Relaxed crystal structures

NiMnTeO6 (P-421m), relaxed in r2SCAN+U:
{"group": "P-42_1m", "cell": {"a": 4.551, "c": 9.013}, "sites": [["Ni", "2c", 0, 0.5, 0.0851], ["Mn", "2c", 0, 0.5, 0.4158], ["Te", "2c", 0, 0.5, 0.7526], ["O", "4e", 0.3053, 0.8053, 0.0928], ["O", "4e", 0.3069, 0.8069, 0.4199], ["O", "4e", 0.3025, 0.8025, 0.7376]]}

NiCrReO6 (P-421m), relaxed in r2SCAN+U:
{"group": "P-42_1m", "cell": {"a": 4.58, "c": 8.894}, "sites": [["Ni", "2c", 0, 0.5, 0.09], ["Cr", "2c", 0, 0.5, 0.4174], ["Re", "2c", 0, 0.5, 0.7545], ["O", "4e", 0.3033, 0.8033, 0.0999], ["O", "4e", 0.3065, 0.8065, 0.41], ["O", "4e", 0.2909, 0.7909, 0.7419]]}

NiFeReO6 (P-421m), relaxed in r2SCAN+U:
{"group": "P-42_1m", "cell": {"a": 4.609, "c": 8.935}, "sites": [["Ni", "2c", 0, 0.5, 0.0897], ["Fe", "2c", 0, 0.5, 0.4177], ["Re", "2c", 0, 0.5, 0.7573], ["O", "4e", 0.3027, 0.8027, 0.099], ["O", "4e", 0.3068, 0.8068, 0.407], ["O", "4e", 0.2879, 0.7879, 0.7456]]}

MgNiGeO4 (Imma), relaxed in r2SCAN:
{"group": "Imma", "cell": {"a": 8.339, "b": 5.782, "c": 5.956}, "sites": [["Mg", "4d", 0.25, 0.25, 0.75], ["Ni", "4c", 0.25, 0.25, 0.25], ["Ge", "4a", 0, 0, 0], ["O", "4e", 0, 0.25, 0.2139], ["O", "4e", 0, 0.25, 0.7879], ["O", "8f", 0.2252, 0, 0]]}
